Relaxed structures: amorphous SiO2/HfO2 with an oxide layer of 75% Nd and 25% V

Each slab has the added oxide between SiO2 below and HfO2 above. Learned potentials melted, quenched and relaxed it. DFT then relaxed only its middle, for up to 12 steps.

A slab (Hf24Nd6O110Si24V2), relaxed in r2SCAN:
166
Lattice="10.5 0 0 0 10.5 0 0 0 30" pbc="T T F"
O 8.393 4.509 5.322
O 8.244 7.063 5.312
O 7.973 9.884 5.397
O 0.347 5.81 5.533
O 7.394 2.097 5.664
O 5.726 4.216 5.797
O 3.001 4.612 5.826
Si 9.213 5.822 5.848
O 9.852 1.128 6
Si 7.237 3.66 6.101
Si 8.248 0.815 6.173
O 0.649 3.451 6.244
Si 8.273 8.459 6.153
Si 1.443 4.853 6.337
O 4.195 2.248 6.433
Si 4.308 3.884 6.52
O 9.821 8.393 6.59
Si 0.405 1.994 6.88
O 1.873 1.411 7.131
O 1.326 9.439 7.4
Si 3.43 1.327 7.521
O 9.158 5.789 7.475
O 7.431 8.527 7.569
O 3.8 10.243 7.625
O 7.784 0.582 7.726
O 7.485 3.846 7.713
O 1.698 5.361 7.867
Si 0.031 8.687 7.993
O 4.382 4.26 8.124
O 3.086 7.684 8.188
Si 2.68 9.255 8.248
O 10.147 2.132 8.276
Si 8.338 4.94 8.571
Si 7.905 9.722 8.607
Si 1.965 6.646 8.806
O 0.535 7.417 8.863
O 9.495 9.501 8.937
O 3.798 1.893 8.993
O 7.259 5.877 9.309
Si 4.567 3.296 9.423
O 9.507 4.374 9.528
Si 9.929 2.799 9.736
O 6.045 2.947 9.927
O 2.421 9.426 9.914
O 7.086 9.565 9.993
O 8.573 2.218 10.448
O 2.404 6.655 10.362
O 0.78 2.765 10.57
O 3.67 3.802 10.679
Si 6.855 5.903 10.881
Si 7.249 2.921 11.077
O 5.24 5.895 11.116
Si 2.37 8.151 11.155
Nd 2.53 1.27 11.369
O 7.478 4.5 11.436
O 7.434 7.278 11.474
Si 7.462 8.932 11.493
O 9.017 9.386 11.66
O 0.849 8.101 11.764
Si 4.2 4.871 11.872
O 3.481 8.537 12.194
O 6.773 2.071 12.349
Nd 0.848 4.558 12.415
O 0.815 0.054 12.498
Si 10.371 9.175 12.516
O 2.943 5.457 12.599
O 4.248 1.511 12.695
O 6.557 9.401 12.721
O 5.141 4.031 12.869
O 1.42 2.434 13.094
Si 5.419 2.454 13.233
O 9.275 4.873 13.409
Si 0.477 1.245 13.688
O 9.413 1.446 13.698
O 9.93 8.903 14.012
Nd 4.876 8.147 14.139
Nd 7.849 0.012 14.57
O 0.998 5.111 14.604
O 5.845 2.489 14.773
O 1.064 0.745 15.117
V 9.308 4.901 15.077
O 2.924 6.926 15.157
O 3.571 4.309 15.284
O 6.994 8.367 15.313
Si 2.359 5.381 15.4
O 7.506 4.87 15.541
O 9.855 3.468 15.791
O 9.411 6.515 15.811
Hf 5.454 4.158 15.913
O 5.397 6.268 16.021
Nd 0.46 8.912 16.118
O 6.112 0.347 16.162
O 4.293 9.028 16.162
Hf 7.423 6.787 16.38
O 9.217 10.451 16.448
Hf 0.306 1.876 16.743
O 2.078 5.497 17.026
Hf 3.684 7.172 17.152
V 5.486 9.889 17.341
O 2.019 8.153 17.646
O 1.524 2.915 17.845
O 5.338 3.912 17.807
O 0.909 0.242 17.852
O 9.385 1.949 18.12
O 9.928 8.411 18.23
O 7.62 6.674 18.309
O 5.127 8.157 18.273
O 7.111 9.899 18.344
O 4.714 0.399 18.523
Hf 9.224 10.34 18.505
Hf 1.786 4.734 18.906
O 3.506 6.193 18.973
O 10.069 4.694 19.32
Hf 1.116 8.152 19.428
Nd 2.312 1.187 19.469
O 3.16 3.539 19.674
O 7.519 4.041 19.684
Hf 5.098 4.104 19.805
Hf 8.332 5.778 19.846
Hf 6.354 0.43 20.021
O 8.265 0.946 20.023
Hf 9.257 2.841 19.952
O 2.83 8.931 20.126
Hf 4.48 7.732 20.155
O 0.23 9.848 20.224
O 1.289 6.318 20.36
O 5.586 2.245 20.461
O 5.535 5.961 20.53
O 0.619 2.233 20.577
O 5.818 9.195 20.861
O 7.731 6.543 21.62
O 9.945 7.66 21.75
O 9.313 3.581 21.936
O 4.223 4.062 22.129
O 6.854 0.681 22.238
O 6.751 4.128 22.247
Hf 0.148 9.592 22.203
O 4.24 0.683 22.289
O 9.561 0.785 22.266
O 4.29 7.532 22.253
O 1.469 4.155 22.472
Hf 0.799 6.151 22.454
Hf 5.73 2.409 22.624
Hf 0.398 2.353 22.731
Hf 5.836 5.942 22.654
O 1.541 0.496 22.796
O 1.562 8.1 23.002
Hf 5.637 9.622 22.967
Hf 8.412 7.364 23.326
O 6.436 7.89 23.456
Hf 8.323 4.056 23.65
O 9.715 5.788 23.662
Hf 8.191 0.742 23.803
Hf 3.017 4.158 23.774
O 9.151 9.263 23.765
Hf 3.116 0.878 23.935
Hf 3.257 7.505 23.911
O 7.084 2.494 24.133
O 4.363 2.479 24.165
O 7.285 5.73 24.152
O 4.442 5.77 24.173
O 1.987 5.913 24.215
O 9.559 2.412 24.284
O 1.886 2.488 24.337
O 3.817 9.46 24.36
O 6.574 10.299 24.542

A slab (Hf24Nd6O110Si24V2), relaxed in r2SCAN:
166
Lattice="10.5 0 0 0 10.5 0 0 0 30" pbc="T T F"
O 4.413 2.258 5.435
O 3.94 5.146 5.485
O 2.058 3.404 5.624
O 4.41 7.723 5.74
O 5.436 10.142 5.827
O 2.868 0.084 5.896
O 1.858 6.798 5.895
O 9.622 7.086 5.943
Si 3.628 3.621 5.969
O 0.536 1.276 6.133
O 7.02 7.79 6.101
Si 4.308 0.776 6.184
Si 3.434 6.524 6.221
O 0.703 9.109 6.314
Si 5.616 8.594 6.39
O 10.113 3.799 6.465
Si 0.883 2.815 6.553
O 7.891 5.193 6.574
Si 0.564 7.515 6.571
Si 1.424 10.497 6.633
Si 8.194 6.815 6.695
Si 8.693 3.921 7.238
O 8.135 2.381 7.286
O 3.928 3.719 7.558
O 4.317 1.161 7.776
O 3.536 6.479 7.831
O 5.439 8.671 8.007
O 1.507 2.741 8.07
O 0.491 7.145 8.168
O 1.609 0.13 8.254
O 6.822 0.281 8.304
O 8.406 7.182 8.275
Si 4.563 2.6 8.513
Si 7.302 1.797 8.57
O 6.127 2.892 8.61
O 8.848 4.271 8.799
O 10.035 1.387 8.957
Si 1.221 1.483 9.057
Si 9.74 7.282 9.214
Si 6.03 9.64 9.158
Si 4.044 6.453 9.349
O 5.604 5.96 9.509
O 3.903 2.758 9.989
O 7.9 1.765 10.115
O 3.147 5.329 10.103
O 9.752 8.648 10.084
O 6.935 8.749 10.146
O 4.826 10.248 10.143
Si 9.137 4.592 10.323
O 9.874 6.052 10.298
O 3.956 7.81 10.27
Si 9.74 1.704 10.534
O 1.188 1.616 10.641
O 7.673 4.872 10.929
Si 6.243 5.495 10.933
O 9.804 3.307 11.02
Si 3.646 4.055 10.952
Si 4.174 9.127 11.198
O 9.524 0.387 11.552
O 5.161 4.437 11.575
Si 9.662 9.272 11.589
Si 6.829 8.32 11.709
O 6.333 6.791 11.937
O 2.871 9.35 12.074
Nd 6.065 1.465 12.19
O 2.747 3.993 12.279
O 8.253 8.729 12.327
O 5.503 9.143 12.252
O 0.38 8.65 12.449
O 3.914 1.724 12.562
O 7.689 3.017 12.717
Si 1.86 8.572 13.132
Si 2.918 2.708 13.359
O 2.45 7.168 13.641
O 1.439 2.334 13.87
Nd 4.298 5.538 14.077
V 7.395 3.308 14.33
O 6.576 4.795 14.341
O 6.291 1.924 14.377
O 1.664 9.46 14.516
O 3.733 3.394 14.61
O 4.275 0.088 14.825
O 9.015 2.807 15.095
V 2.836 10.328 15.543
Hf 0.584 2.545 15.672
O 3.723 5.977 16.089
O 2.409 1.364 16.195
Nd 4.908 1.97 16.351
O 6.844 3.244 16.525
Nd 1.964 7.041 16.474
O 10.156 1.054 16.64
O 0.457 4.28 16.572
O 6.824 0.422 16.82
O 3.228 9.243 16.815
Hf 8.281 1.82 16.879
O 8.812 3.217 18.311
O 4.741 3.25 18.388
Nd 6.784 4.646 18.393
O 1.599 8.375 18.431
O 4.803 0.667 18.511
O 1.647 5.828 18.527
O 8.879 5.889 18.487
O 1.689 3.253 18.624
O 8.397 0.801 18.718
Hf 10.442 4.482 18.662
O 4.787 5.869 18.67
Nd 10.25 9.873 18.687
Hf 6.67 10.066 18.696
O 1.723 0.525 18.779
O 8.05 8.607 18.958
O 5.228 8.667 19.004
Hf 3.274 9.732 18.981
Hf 3.268 4.483 19.054
Hf 5.007 1.968 20.144
O 6.794 3.087 20.148
Hf 8.697 7.072 20.112
Hf 1.571 1.929 20.193
Hf 8.622 2.115 20.228
Hf 4.895 7.098 20.191
Hf 1.483 7.179 20.155
O 10.332 3.181 20.307
O 3.181 8.325 20.439
O 10.313 8.293 20.357
O 6.802 6.23 20.517
O 6.622 0.483 20.56
O 10.266 0.679 20.63
O 3.34 3.122 20.554
O 10.382 5.764 20.57
O 3.371 0.556 20.659
O 3.222 5.8 20.669
O 1.535 1.744 22.293
O 5.036 1.741 22.29
O 8.537 1.741 22.291
O 1.535 6.994 22.3
O 5.035 6.992 22.295
O 8.54 6.991 22.298
O 1.538 4.468 22.493
O 5.036 4.468 22.491
O 8.539 4.466 22.49
O 1.538 9.717 22.49
O 5.038 9.716 22.487
O 8.542 9.715 22.49
Hf 3.288 0.331 22.775
Hf 6.79 0.329 22.775
Hf 10.289 0.331 22.777
Hf 3.287 5.582 22.783
Hf 6.789 5.58 22.781
Hf 10.288 5.582 22.784
Hf 1.537 2.994 23.879
Hf 5.037 2.992 23.876
Hf 8.538 2.992 23.877
Hf 1.538 8.247 23.883
Hf 5.038 8.245 23.879
Hf 8.54 8.244 23.881
O 3.29 1.7 24.246
O 6.788 1.7 24.244
O 10.285 1.699 24.249
O 6.785 6.952 24.25
O 3.286 4.14 24.306
O 6.788 4.14 24.304
O 10.288 4.14 24.306
O 10.286 6.949 24.259
O 3.293 6.951 24.255
O 3.287 9.393 24.303
O 6.79 9.393 24.302
O 10.29 9.391 24.306

A slab (Hf24Nd6O110Si24V2), relaxed in r2SCAN:
166
Lattice="10.5 0 0 0 10.5 0 0 0 30" pbc="T T F"
O 0.461 9.756 5.365
O 0.655 1.933 5.47
O 9.621 7.134 5.56
O 3.019 0.403 5.797
O 9.746 4.379 5.864
Si 1.363 0.512 5.974
O 8.379 9.39 6.048
Si 9.87 8.713 6.058
Si 10.28 2.947 6.455
Si 9.252 5.818 6.508
O 5.738 10.232 6.477
O 7.651 5.815 6.913
O 3.642 8.702 6.916
Si 4.124 10.233 6.855
O 8.962 2.128 6.993
O 4.944 6.432 6.991
Si 7.14 9.61 7.105
O 2.16 6.698 7.454
O 0.056 8.493 7.511
O 1.25 0.537 7.59
Si 3.674 7.267 7.626
Si 6.43 6.566 7.706
O 0.745 3.134 7.77
O 6.796 8.162 7.769
O 10.139 5.967 7.864
Si 0.728 7.141 8.107
O 7.773 0.113 8.219
O 4.055 0.388 8.348
Si 8.644 1.46 8.445
Si 0.999 1.764 8.627
O 6.143 5.999 9.227
O 3.961 7.389 9.221
O 10.067 1.317 9.251
O 7.782 2.17 9.617
O 2.062 9.678 9.582
Si 3.125 0.394 9.655
O 2.237 1.773 9.666
O 0.95 7.364 9.714
Si 5.111 6.854 10.238
Si 1.579 8.549 10.616
O 4.046 0.109 10.943
O 5.478 8.279 10.964
Si 7.841 1.628 11.153
O 4.567 5.931 11.444
O 8.147 0.054 11.508
O 2.899 8.226 11.539
O 0.488 9.164 11.646
O 6.342 1.799 11.687
Si 4.299 9.181 11.686
O 2.147 5.034 11.75
O 4.487 3.432 11.941
O 8.905 2.47 12.025
Si 3.695 4.794 12.245
O 9.73 4.903 12.351
Si 5.78 2.861 12.739
Si 0.837 4.843 12.775
O 1.014 3.235 13.027
Si 8.734 3.759 13.026
O 7.391 8.46 13.023
Si 7.985 9.942 12.999
O 7.06 3.881 13.103
Si 0.575 9.66 13.185
O 4.393 9.355 13.252
O 1.2 0.67 13.411
O 9.499 9.726 13.686
O 3.828 4.984 13.86
O 5.171 2.046 14.036
O 1.141 5.861 13.972
Nd 3.394 7.308 14.001
O 7.325 0.49 14.082
O 1.476 8.746 14.121
V 0.574 2.149 14.347
Si 7.386 7.579 14.432
O 9.422 3.376 14.472
O 8.567 6.528 14.566
O 5.857 7.193 14.768
Si 6.162 1.172 15.083
Nd 3.027 10.437 15.173
O 9.988 1.112 15.313
O 1.805 2.522 15.377
O 7.732 8.775 15.6
V 9.137 9.962 15.787
O 5.294 0.076 15.883
Nd 10.496 6.565 15.853
O 3.499 8.332 15.923
O 6.708 2.337 16.011
Nd 3.76 4.211 16.115
O 10.292 8.952 16.299
Nd 8.684 2.918 16.823
O 2.116 5.585 16.811
Nd 5.482 8.132 16.866
O 8.574 0.302 17.113
O 2.073 0.402 17.083
O 5.276 5.479 17.075
O 9.502 5.067 17.225
O 10.034 2.058 18.619
O 7.414 4.253 18.737
O 0.302 7.067 18.715
O 4.051 9.555 18.719
O 4.033 1.603 18.836
Hf 2.098 5.855 18.814
O 7.289 6.788 18.822
O 3.981 6.941 18.796
O 7.12 9.471 18.753
Hf 2.312 0.255 18.93
O 7.232 1.568 18.935
O 3.503 4.344 19.04
Hf 5.631 5.49 19.041
Hf 9.116 5.532 19.146
O 0.335 9.988 19.068
Hf 8.957 0.27 19.166
Hf 5.623 0.271 19.305
O 0.704 4.548 19.478
Hf 0.131 2.86 20.332
Hf 3.91 2.872 20.348
Hf 0.341 8.321 20.338
Hf 7.321 2.968 20.376
Hf 7.297 8.13 20.374
Hf 3.877 8.184 20.391
O 5.584 4.049 20.51
O 2.192 9.328 20.512
O 2.008 1.852 20.565
O 9.013 4.093 20.641
O 8.982 9.295 20.576
O 2.11 6.8 20.755
O 5.583 6.778 20.818
O 9.085 6.828 20.803
O 5.584 9.36 20.767
O 9.016 1.509 20.876
O 5.545 1.566 20.892
O 0.306 2.708 22.497
O 3.803 2.71 22.494
O 7.305 2.711 22.494
O 0.309 7.961 22.49
O 3.807 7.96 22.492
O 7.309 7.961 22.491
O 0.306 0.182 22.691
O 3.805 0.183 22.687
O 7.308 0.185 22.689
O 0.303 5.433 22.691
O 3.807 5.433 22.69
O 7.304 5.433 22.689
Hf 2.055 1.297 22.978
Hf 5.557 1.298 22.976
Hf 9.057 1.298 22.98
Hf 2.055 6.547 22.974
Hf 5.556 6.548 22.976
Hf 9.053 6.547 22.977
Hf 0.304 3.961 24.081
Hf 3.805 3.961 24.079
Hf 7.303 3.961 24.079
Hf 0.306 9.209 24.078
Hf 3.805 9.211 24.076
Hf 7.307 9.212 24.076
O 5.555 2.664 24.449
O 2.055 7.915 24.446
O 5.558 7.917 24.447
O 9.056 7.916 24.448
O 2.056 2.665 24.451
O 9.057 2.666 24.451
O 2.055 5.106 24.502
O 5.555 5.107 24.503
O 9.052 5.107 24.505
O 2.056 10.356 24.504
O 5.555 10.357 24.501
O 9.055 10.358 24.506

A slab (Hf24Nd6O110Si24V2), relaxed in r2SCAN:
166
Lattice="10.5 0 0 0 10.5 0 0 0 30" pbc="T T F"
O 3.448 8.718 5.342
O 0.634 7.739 5.497
O 6.03 9.548 5.472
O 8.596 8.468 5.831
O 4.009 0.845 5.939
O 7.993 0.663 6.104
Si 2.166 7.961 6.068
Si 4.506 9.771 6.053
O 9.42 3.087 6.222
Si 7.485 9.611 6.245
O 9.349 5.873 6.314
O 2.666 6.396 6.294
O 3.148 3.468 6.406
Si 9.773 7.464 6.386
O 10.472 0.589 6.488
Si 9.185 1.55 6.782
Si 3.411 1.947 7.001
Si 9.834 4.478 7.027
Si 2.521 4.906 7.002
O 0.948 4.583 7.176
O 1.863 9.152 7.182
Si 1.078 0.036 7.544
O 2.069 1.305 7.659
O 4.611 9.432 7.651
O 7.209 9.273 7.808
O 10.144 7.732 7.963
O 4.399 2.02 8.299
O 8.902 1.745 8.382
O 3.348 5.159 8.36
O 9.188 4.302 8.516
Si 5.838 8.989 8.606
O 0.243 10.16 8.884
O 5.655 7.423 8.994
Si 10.186 8.669 9.29
Si 5.252 1.29 9.529
O 5.806 10.244 9.615
O 6.645 2.124 9.734
Si 8.256 2.051 9.854
Si 3.207 4.875 9.983
Si 8.847 4.882 10.004
O 7.414 5.62 9.953
Si 5.957 6.332 10.217
O 0.814 8.008 10.186
O 8.813 8.898 10.151
O 2.536 3.449 10.339
O 4.78 5.214 10.364
O 8.78 3.379 10.664
O 10.027 5.744 10.713
O 2.198 5.948 10.676
O 9.008 0.936 10.786
O 4.279 1.22 10.817
Nd 1.128 1.879 11.139
Si 0.853 6.681 11.115
Si 8.745 9.946 11.426
O 6.093 7.23 11.529
O 4.289 9.103 11.798
Si 4.038 0.159 12.056
O 7.353 10.035 12.226
O 10.065 9.67 12.316
O 2.534 0.615 12.466
O 0.79 7.278 12.618
Si 4.971 7.798 12.601
O 3.793 6.757 12.807
O 7.021 2.046 12.978
O 0.448 2.394 13.166
O 5.026 0.505 13.306
O 6.602 4.93 13.297
Si 6.668 0.48 13.386
Si 10.421 8.445 13.401
O 4.44 3.338 13.563
V 6.119 3.412 13.702
O 1.581 4.448 13.942
O 9.06 7.785 13.853
O 5.798 8.041 13.958
Si 0.232 3.638 14.271
Nd 2.563 1.941 14.474
O 9.269 4.202 14.561
Nd 3.371 5.607 14.598
O 0.683 9.201 14.625
Nd 7.435 6.683 14.744
O 7.164 0.117 14.845
O 6.415 3.225 15.42
O 0.626 2.855 15.716
O 2.076 6.716 16.048
O 3.529 3.311 16.128
O 5.306 5.853 16.138
O 4.902 0.461 16.327
O 2.08 0.631 16.387
Hf 0.368 9.951 16.424
O 9.215 0.415 16.47
Nd 8.83 2.86 16.539
Hf 5.194 2.351 16.832
O 7.689 8.144 16.757
Hf 7.12 10.248 16.812
O 7.726 5.14 16.979
O 10.251 8.102 17.339
O 7.032 1.627 17.506
V 6.142 5.307 17.461
O 3.722 8.396 17.454
Hf 3.507 10.372 17.73
Nd 1.868 3.307 17.819
Hf 1.814 7.361 17.762
Si 8.741 8.106 18.036
O 1.48 9.6 18.237
O 5.554 3.83 18.274
O 10.209 2.757 18.414
O 3.889 1.839 18.481
O 1.311 5.529 18.466
O 5.795 9.787 18.512
O 8.361 9.566 18.693
O 6.001 6.452 18.764
O 8.603 7.004 19.187
Hf 4.747 8.142 19.27
O 3.134 7.008 19.524
O 3.484 9.75 19.808
O 3.096 3.97 19.967
Hf 4.818 2.972 20.121
O 8.32 4.281 20.092
Hf 7.095 10.267 20.235
Hf 9.606 2.744 20.301
Hf 7.383 5.924 20.345
Hf 1.529 9.796 20.331
O 8.371 1.197 20.392
Hf 1.989 5.572 20.364
O 0.62 1.049 20.726
O 5.654 1.162 20.718
O 0.769 8.05 20.739
O 6.138 8.167 20.749
O 0.448 4.398 20.828
O 5.752 4.604 20.798
O 1.917 2.803 22.413
O 7.167 2.793 22.414
O 1.919 6.292 22.408
O 7.169 6.295 22.411
O 1.919 9.795 22.412
O 7.17 9.789 22.413
O 4.642 2.793 22.607
O 9.89 2.798 22.604
O 4.644 6.293 22.604
O 9.893 6.295 22.601
O 4.643 9.792 22.604
O 9.895 9.798 22.606
Hf 0.507 1.048 22.897
Hf 5.758 1.042 22.897
Hf 0.51 4.547 22.894
Hf 5.759 4.544 22.896
Hf 0.51 8.044 22.892
Hf 5.762 8.042 22.897
Hf 3.173 2.794 23.995
Hf 8.424 2.795 23.997
Hf 3.174 6.292 23.992
Hf 8.427 6.293 23.994
Hf 3.175 9.791 23.994
Hf 8.425 9.793 23.995
O 1.881 1.05 24.366
O 4.321 1.041 24.419
O 7.13 1.044 24.367
O 9.571 1.046 24.422
O 4.324 4.543 24.42
O 7.133 4.547 24.367
O 9.574 4.545 24.42
O 1.882 4.55 24.37
O 1.883 8.044 24.364
O 4.323 8.042 24.421
O 7.134 8.044 24.37
O 9.575 8.043 24.416

A slab (Hf24Nd6O110Si24V2), relaxed in r2SCAN:
166
Lattice="10.5 0 0 0 10.5 0 0 0 29" pbc="T T F"
O 6.463 9.793 5.027
O 0.962 0.732 5.081
O 8.982 10.395 5.088
O 3.79 0.089 5.309
O 9.45 2.54 5.329
O 8.366 7.775 5.265
O 7.145 3.904 5.408
O 9.337 5.275 5.638
Si 7.912 9.303 5.606
Si 9.97 1.032 5.689
O 4.889 5.607 5.711
O 4.597 8.189 5.756
Si 2.286 0.317 5.945
Si 5.062 9.721 5.865
O 4.737 3.018 5.952
Si 8.681 3.822 5.976
Si 5.747 4.28 6.143
Si 9.066 6.73 6.32
Si 4.341 6.861 6.617
O 0.046 7.358 6.65
O 1.889 9.407 6.657
O 2.49 1.681 6.819
O 2.732 6.909 6.962
Si 3.699 2.698 7.141
Si 1.471 7.931 7.214
O 7.829 9.237 7.24
O 9.979 0.842 7.304
O 5.452 10.163 7.405
O 8.748 3.639 7.596
O 8.011 6.479 7.58
O 3.157 4.156 7.681
O 6.177 4.528 7.694
O 5.326 6.929 7.926
O 0.675 4.201 8.32
Si 6.609 5.971 8.301
Si 6.807 9.943 8.295
O 4.516 2.015 8.36
O 7.685 0.739 8.743
Si 9.316 0.808 8.779
O 1.237 8.121 8.819
Si 9.708 3.665 8.871
Si 2.159 3.806 8.948
O 9.684 2.192 9.523
O 9.994 10.048 9.516
O 1.796 2.359 9.555
O 6.434 9.151 9.656
O 2.149 10.373 9.744
Si 0.914 9.334 9.843
Si 4.525 2.663 9.859
O 9.148 4.698 9.944
O 6.718 5.888 9.881
O 3.482 4.043 10.088
O 6.039 2.923 10.326
Si 2.308 1.218 10.629
O 3.897 1.557 10.842
O 0.012 6.525 11.075
Si 6.607 9.061 11.285
Si 9.534 5.298 11.387
O 0.872 8.916 11.409
Si 6.715 6.111 11.472
O 6.053 7.553 11.742
Si 6.562 3.215 11.825
O 8.089 9.256 11.797
O 5.652 10.191 12.017
O 1.649 1.202 12.058
O 8.11 3.095 12.07
O 5.936 4.757 12.107
O 8.199 5.947 12.068
Si 0.789 7.468 12.147
O 10.325 4.244 12.33
O 2.235 6.844 12.346
Nd 3.286 4.989 12.688
O 5.753 2.294 12.918
Si 5.631 0.67 13.307
O 9.717 1.468 13.53
V 9.414 3.088 13.503
O 10.427 7.722 13.508
Nd 8.842 9.65 13.845
Nd 2.092 0.173 14.02
O 4.755 6.033 14.022
O 6.86 0.366 14.348
O 4.374 0.467 14.281
O 3.517 3.517 14.449
O 8.103 3.456 14.668
O 0.136 3.66 14.734
O 2.539 8.471 14.715
Nd 5.729 4.02 15.056
O 2.266 5.757 15.129
O 7.513 8.095 15.097
Hf 3.931 7.269 15.32
O 0.126 9.783 15.459
Nd 0.667 7.345 15.623
O 1.677 1.707 15.669
O 8.948 5.959 15.734
Hf 2.062 3.779 15.797
Hf 5.789 0.233 16.216
V 7.55 6.862 16.214
O 4.879 8.893 16.269
Hf 9.294 3.843 16.418
O 5.925 6.073 16.398
O 5.416 2.263 16.477
Hf 0.424 0.692 16.909
O 9.34 1.92 17.041
O 0.545 4.529 17.204
O 3.168 7.124 17.265
O 7.38 10.494 17.307
O 3.349 4.053 17.473
O 7.821 4.304 17.599
O 8.032 7.573 17.678
O 1.973 9.851 17.694
O 4.55 0.357 17.943
Hf 3.754 9 18.113
O 1.454 1.953 18.253
Hf 4.685 2.366 18.422
Hf 4.288 5.783 18.412
O 10.284 0.129 18.902
O 5.3 7.54 18.947
Hf 8.256 0.679 18.965
O 5.449 4.279 19.033
O 6.499 1.97 19.105
Nd 1.528 3.976 19.302
Hf 1.75 0.442 19.541
Hf 7.393 3.888 19.476
Hf 7.225 7.608 19.536
O 3.21 2.182 19.933
O 3.075 5.662 19.87
O 8.074 9.358 19.921
O 8.788 2.468 19.954
O 8.086 5.832 19.958
O 3.144 9.474 19.965
O 1.846 0.566 21.644
O 7.099 0.572 21.63
O 7.099 4.068 21.63
O 1.849 7.554 21.643
O 7.101 7.565 21.627
O 1.846 4.055 21.651
O 4.369 0.568 21.827
O 9.623 0.568 21.839
O 4.371 4.066 21.833
O 9.624 4.066 21.842
O 4.372 7.564 21.824
O 9.627 7.568 21.834
Hf 3.251 2.316 22.129
Hf 8.508 2.318 22.122
Hf 3.254 5.814 22.128
Hf 8.509 5.818 22.118
Hf 3.256 9.314 22.121
Hf 8.511 9.318 22.119
Hf 0.591 0.564 23.23
Hf 5.84 0.568 23.212
Hf 0.589 4.063 23.235
Hf 5.843 4.068 23.215
Hf 0.591 7.563 23.228
Hf 5.842 7.567 23.21
O 1.882 2.308 23.608
O 4.691 2.317 23.649
O 7.13 2.321 23.587
O 1.881 5.812 23.603
O 4.691 5.821 23.649
O 7.131 5.821 23.582
O 1.883 9.309 23.591
O 4.691 9.318 23.642
O 7.13 9.318 23.58
O 9.939 2.315 23.659
O 9.939 5.818 23.655
O 9.94 9.315 23.656
